Relaxed surfaces of HfNb6Ti2Mo (R-3m)

Miller indices refer to the conventional cell with roughly a = 4.7 Å, c = 28.7 Å. A slab's termination, or an adsorbate's site, needn't be the most stable one. Unless it was free, the lattice is the bulk crystal's, which may come from another functional.

A (1 0 -1 10) slab (5 Hf, 5 Mo, 30 Nb and 10 Ti atoms), relaxed in r2SCAN:
50
Lattice="4.6273 0 0 0 16.4644 0 0 0 24.578" pbc="T T F"
Hf 0 6.859 7.442
Nb 2.314 8.563 7.637
Nb 2.314 11.953 7.624
Nb 2.314 1.982 7.707
Nb 0 10.232 7.684
Ti 0 13.657 7.695
Nb 2.314 5.084 7.788
Ti 0 0.329 7.869
Nb 0 3.478 7.863
Mo 2.314 15.203 7.945
Nb 0 11.858 9.838
Ti 2.314 0.437 9.942
Nb 0 5.225 9.886
Nb 2.314 6.806 9.916
Nb 0 8.438 9.889
Hf 2.314 10.179 9.872
Nb 2.314 13.5 9.919
Mo 0 1.963 10.037
Nb 0 15.173 9.968
Ti 2.314 3.529 10.1
Ti 0 3.639 12.239
Nb 2.314 8.445 12.178
Nb 2.314 15.17 12.234
Nb 0 0.338 12.278
Mo 2.314 5.189 12.289
Ti 0 6.739 12.339
Nb 0 10.04 12.3
Nb 2.314 11.673 12.344
Hf 0 13.421 12.289
Nb 2.314 1.933 12.4
Ti 2.314 6.849 14.479
Mo 0 8.414 14.541
Ti 2.314 9.941 14.636
Nb 0 11.669 14.61
Hf 2.314 0.199 14.706
Nb 0 1.94 14.689
Nb 2.314 3.572 14.663
Nb 0 5.153 14.692
Nb 2.314 13.343 14.659
Nb 0 14.984 14.74
Mo 2.314 11.639 16.633
Nb 0 6.9 16.715
Ti 0 10.049 16.709
Nb 2.314 5.294 16.79
Nb 0 0.146 16.894
Nb 2.314 1.815 16.941
Nb 2.314 8.396 16.871
Ti 0 13.185 16.883
Nb 2.314 14.89 16.954
Hf 0 3.519 17.136

A (11-20) slab (5 Hf, 5 Mo, 30 Nb and 10 Ti atoms), relaxed in r2SCAN:
50
Lattice="8.0148 0 0 2.6716 9.6251 0 0 0 24.2547" pbc="T T F"
Hf 0 0 7.329
Nb 2.703 1.054 7.626
Nb 5.385 2.074 7.628
Nb 7.961 2.882 7.576
Nb 2.725 6.743 7.576
Nb 5.301 7.551 7.628
Nb 7.983 8.571 7.626
Ti 2.709 4.001 7.713
Mo 5.343 4.813 7.743
Ti 7.978 5.624 7.713
Nb 6.679 1.033 9.728
Nb 4.008 8.592 9.728
Hf 4.007 0 9.838
Nb 1.319 1.972 9.772
Nb 3.998 2.9 9.822
Mo 1.336 4.813 9.822
Nb 6.688 6.725 9.822
Nb 9.367 7.653 9.772
Ti 6.676 3.924 9.858
Ti 4.01 5.701 9.858
Hf 0 0 12.127
Nb 2.645 1.075 12.127
Nb 5.364 2.035 12.127
Nb 8.062 2.852 12.127
Ti 2.668 3.995 12.127
Mo 5.343 4.813 12.127
Ti 8.018 5.63 12.127
Nb 2.625 6.773 12.127
Nb 5.323 7.59 12.127
Nb 8.041 8.55 12.127
Hf 4.007 0 14.416
Nb 3.998 2.9 14.433
Ti 6.676 3.924 14.397
Mo 1.336 4.813 14.433
Ti 4.01 5.701 14.397
Nb 6.688 6.725 14.433
Nb 6.679 1.033 14.527
Nb 1.319 1.972 14.483
Nb 9.367 7.653 14.483
Nb 4.008 8.592 14.527
Ti 2.709 4.001 16.541
Mo 5.343 4.813 16.511
Ti 7.978 5.624 16.541
Nb 2.703 1.054 16.629
Nb 5.385 2.074 16.626
Nb 5.301 7.551 16.626
Nb 7.983 8.571 16.629
Nb 7.961 2.882 16.678
Nb 2.725 6.743 16.678
Hf 0 0 16.926

A (0001) slab (4 Hf, 4 Mo, 24 Nb and 8 Ti atoms), relaxed in r2SCAN:
40
Lattice="4.6273 0 0 0 8.0148 0 0 0 34.2502" pbc="T T F"
Hf 0 0.088 7.688
Nb 0 2.714 8.749
Nb 2.314 6.633 8.708
Nb 2.314 1.282 9.57
Nb 0 5.452 9.602
Nb 2.314 4.008 10.269
Nb 0 0.062 10.467
Ti 0 2.688 11.43
Ti 2.314 6.687 11.498
Mo 0 5.338 12.313
Mo 2.314 1.363 12.355
Ti 2.314 4.002 13.11
Ti 0 7.984 13.197
Nb 0 2.655 14.185
Nb 2.314 6.638 14.253
Nb 2.314 1.315 15.095
Nb 0 5.337 15.09
Nb 2.314 3.998 16.006
Nb 0 0.006 16.093
Hf 0 2.697 17.103
Hf 2.314 6.654 17.147
Nb 2.314 1.33 18.158
Nb 0 5.352 18.245
Nb 0 0.021 19.155
Nb 2.314 4.013 19.16
Nb 0 2.713 19.997
Nb 2.314 6.696 20.066
Ti 2.314 1.367 21.053
Ti 0 5.348 21.14
Mo 2.314 4.013 21.937
Mo 0 7.988 21.895
Ti 0 2.663 22.752
Ti 2.314 6.663 22.82
Nb 2.314 1.274 23.783
Nb 0 5.342 23.981
Nb 2.314 3.899 24.648
Nb 0 0.054 24.68
Nb 0 2.718 25.543
Nb 2.314 6.636 25.501
Hf 2.314 1.248 26.562

A (01-12) slab (6 Hf, 6 Mo, 36 Nb and 12 Ti atoms), relaxed in r2SCAN:
60
Lattice="9.2547 0 0 4.6273 9.989 0 0 0 25.8771" pbc="T T F"
Nb 9.257 4.465 7.299
Nb 4.629 1.851 7.79
Ti 7.089 6.663 7.837
Ti 11.424 6.663 7.837
Nb 2.378 3.991 8.367
Nb 6.881 3.991 8.367
Nb 9.257 8.934 8.378
Nb 4.629 8.531 8.526
Hf 2.189 1.066 8.791
Hf 7.07 1.066 8.791
Mo 4.629 6.114 9.105
Mo 9.257 6.097 9.204
Nb 9.257 3.279 9.861
Nb 4.629 3.386 9.882
Nb 6.959 8.298 9.87
Nb 11.554 8.298 9.87
Nb 4.629 0.483 10.479
Nb 9.257 0.377 10.604
Ti 6.973 5.604 10.65
Ti 11.54 5.604 10.65
Nb 2.288 2.764 11.294
Nb 6.971 2.764 11.294
Ti 4.629 7.627 11.405
Ti 9.257 7.655 11.403
Nb 6.951 9.864 12.125
Nb 11.562 9.864 12.125
Nb 4.629 4.933 12.185
Nb 9.257 4.933 12.246
Hf 4.629 2.142 12.914
Hf 9.257 2.142 12.914
Mo 6.943 7.137 12.914
Mo 11.57 7.137 12.914
Nb 4.629 9.34 13.583
Nb 9.257 9.34 13.644
Nb 2.323 4.409 13.704
Nb 6.935 4.409 13.704
Ti 4.629 6.618 14.426
Ti 9.257 6.646 14.423
Nb 2.288 1.52 14.535
Nb 6.971 1.52 14.535
Nb 9.257 3.908 15.224
Ti 6.913 8.669 15.179
Ti 11.601 8.669 15.179
Nb 4.629 3.801 15.349
Nb 4.629 0.898 15.946
Nb 9.257 1.005 15.968
Nb 6.927 5.976 15.959
Nb 11.587 5.976 15.959
Mo 4.629 8.177 16.624
Mo 9.257 8.16 16.724
Hf 2.189 3.218 17.037
Hf 7.07 3.218 17.037
Nb 9.257 5.742 17.302
Nb 2.378 0.294 17.462
Nb 6.881 0.294 17.462
Nb 4.629 5.339 17.451
Nb 4.629 2.433 18.038
Ti 6.797 7.61 17.992
Ti 11.716 7.61 17.992
Nb 4.629 9.809 18.53

A (10-17) slab (8 Hf, 8 Mo, 48 Nb and 16 Ti atoms), relaxed in r2SCAN:
80
Lattice="9.2547 0 0 -2.3137 13.4192 0 0 0 26.4974" pbc="T T F"
Mo -0.008 10.582 8
Nb 2.298 0.132 8.205
Nb 6.935 0.344 8.222
Ti 2.207 12.051 8.16
Ti 7.027 12.053 8.159
Nb -0.003 1.671 8.631
Nb 4.617 1.655 8.63
Nb 6.934 3.239 8.832
Nb 2.317 3.264 8.84
Hf 0.004 5.03 8.78
Hf 4.63 5.04 8.782
Nb 2.323 6.698 9.239
Nb 6.939 6.681 9.228
Nb 4.611 8.181 9.51
Nb 0.015 8.371 9.552
Nb 6.97 9.89 9.735
Nb 2.275 9.893 9.756
Ti 4.619 11.692 10.08
Ti -0.008 11.633 10.218
Mo 2.314 13.161 10.499
Mo 6.924 13.156 10.504
Ti 2.305 1.293 10.811
Ti 6.938 1.293 10.838
Nb 0.001 3.011 10.93
Nb 4.621 3.013 10.924
Nb 2.309 4.554 11.224
Nb 6.95 4.556 11.233
Nb 4.635 6.133 11.515
Nb 0.004 6.202 11.468
Hf 6.928 7.873 11.748
Hf 2.339 7.89 11.81
Nb 4.636 9.549 11.917
Nb -0.002 9.544 12.1
Nb 2.334 11.145 12.381
Nb 6.91 11.115 12.375
Nb -0.019 12.731 12.789
Nb 4.619 12.703 12.773
Ti -0.012 0.98 12.916
Ti 4.617 0.987 12.905
Mo 2.315 2.509 13.239
Mo 6.94 2.533 13.259
Ti 0.012 4.062 13.582
Ti 4.637 4.055 13.592
Nb 6.96 5.73 13.708
Nb 2.322 5.759 13.725
Nb 0.031 7.346 14.123
Nb 4.607 7.317 14.116
Nb 6.943 8.917 14.398
Nb 2.305 8.913 14.581
Hf 0.013 10.588 14.75
Hf 4.602 10.571 14.688
Nb 2.306 12.328 14.983
Nb 6.937 12.259 15.029
Nb 2.305 0.486 15.264
Nb 6.946 0.488 15.274
Nb -0.001 2.031 15.568
Nb 4.633 2.029 15.573
Ti 2.317 3.749 15.659
Ti 6.95 3.749 15.687
Mo 0.017 5.305 15.994
Mo 4.627 5.3 15.999
Ti 6.949 6.829 16.279
Ti 2.322 6.769 16.417
Nb 4.666 8.568 16.741
Nb -0.029 8.571 16.763
Nb 6.926 10.091 16.945
Nb 2.33 10.28 16.987
Nb 0.002 11.781 17.269
Nb 4.618 11.764 17.258
Hf 4.625 0.002 17.715
Hf 9.251 0.012 17.717
Nb 2.321 1.803 17.665
Nb 6.938 1.778 17.658
Nb 0.003 3.371 17.866
Nb 4.638 3.387 17.868
Nb 2.32 4.698 18.275
Nb 6.957 4.91 18.293
Ti -0.086 6.408 18.338
Ti 4.734 6.41 18.337
Mo 6.949 7.879 18.497

A (11-23) slab (10 Hf, 10 Mo, 60 Nb and 20 Ti atoms), relaxed in r2SCAN:
100
Lattice="9.989 0 0 2.1436 15.8856 0 0 0 26.2479" pbc="T T F"
Hf 9.963 0.208 7.712
Nb 1.975 5.29 8.032
Nb 2.952 13.34 7.985
Nb 2.445 2.306 8.238
Nb 3.509 10.271 8.213
Nb 4.841 15.476 8.235
Nb 3.859 7.572 8.321
Ti 4.528 4.805 8.619
Ti 5.551 12.775 8.69
Mo 4.97 2.061 8.88
Mo 5.975 9.987 8.863
Ti 6.475 7.245 8.996
Ti 7.527 15.199 8.999
Nb 7.164 4.523 9.083
Nb 8.215 12.464 9.09
Nb 7.579 1.743 9.375
Nb 8.568 9.751 9.36
Hf 9.982 4.042 9.508
Nb 9.311 6.834 9.467
Nb 10.416 14.703 9.5
Hf 11.042 11.932 9.589
Nb 1.739 9.168 9.853
Nb 0.649 1.316 10.079
Nb 2.296 6.472 10.273
Nb 3.305 14.423 10.305
Nb 2.791 3.699 10.431
Nb 3.821 11.603 10.464
Ti 4.509 8.847 10.73
Ti 3.43 0.9 10.752
Mo 5.034 6.093 10.932
Mo 6.049 14.025 10.947
Ti 5.493 3.32 11.12
Ti 6.52 11.265 11.146
Nb 6.136 0.529 11.327
Nb 7.221 8.481 11.305
Nb 7.759 5.728 11.482
Nb 8.762 13.649 11.533
Nb 8.243 2.992 11.697
Nb 9.294 10.949 11.715
Hf 9.989 8.167 11.913
Hf 8.865 0.182 12.024
Nb 10.616 5.356 12.194
Nb 11.644 13.25 12.241
Nb 1.197 2.569 12.458
Nb 2.244 10.491 12.47
Nb 2.786 7.717 12.654
Nb 3.807 15.611 12.721
Ti 4.496 12.818 12.949
Ti 3.472 4.93 12.957
Mo 3.923 2.166 13.124
Mo 4.994 10.109 13.124
Ti 5.493 7.401 13.299
Ti 6.517 15.289 13.291
Nb 6.182 4.607 13.527
Nb 7.203 12.502 13.594
Nb 6.648 1.764 13.79
Nb 7.745 9.727 13.777
Nb 8.334 6.969 14.007
Nb 9.362 14.862 14.054
Hf 8.97 4.151 14.224
Hf 9.989 12.052 14.335
Nb 10.684 9.269 14.533
Nb 9.592 1.341 14.551
Nb 1.227 6.57 14.715
Nb 2.23 14.49 14.766
Nb 1.71 3.804 14.92
Nb 2.768 11.738 14.943
Ti 2.353 1.013 15.127
Ti 3.469 8.953 15.102
Mo 3.94 6.193 15.301
Mo 4.955 14.125 15.316
Ti 4.415 3.433 15.496
Ti 5.48 11.372 15.518
Nb 5.054 0.634 15.817
Nb 6.168 8.615 15.784
Nb 6.683 5.796 15.943
Nb 7.693 13.747 15.975
Nb 7.197 3.017 16.169
Nb 8.25 11.051 16.395
Hf 7.853 0.291 16.74
Nb 9.562 5.516 16.748
Hf 8.936 8.287 16.659
Nb 10.667 13.384 16.781
Nb 10.255 2.59 16.873
Nb 1.421 10.468 16.888
Ti 2.462 5.019 17.249
Nb 1.774 7.754 17.158
Nb 2.825 15.695 17.165
Ti 3.514 12.974 17.252
Mo 2.875 2.272 17.368
Mo 4.014 10.231 17.385
Ti 4.438 7.444 17.558
Ti 5.461 15.413 17.629
Nb 6.13 12.646 17.927
Nb 5.401 2.026 18.01
Nb 5.148 4.743 18.013
Nb 6.48 9.947 18.035
Nb 8.014 14.929 18.216
Nb 7.037 6.879 18.263
Hf 7.871 4.125 18.536
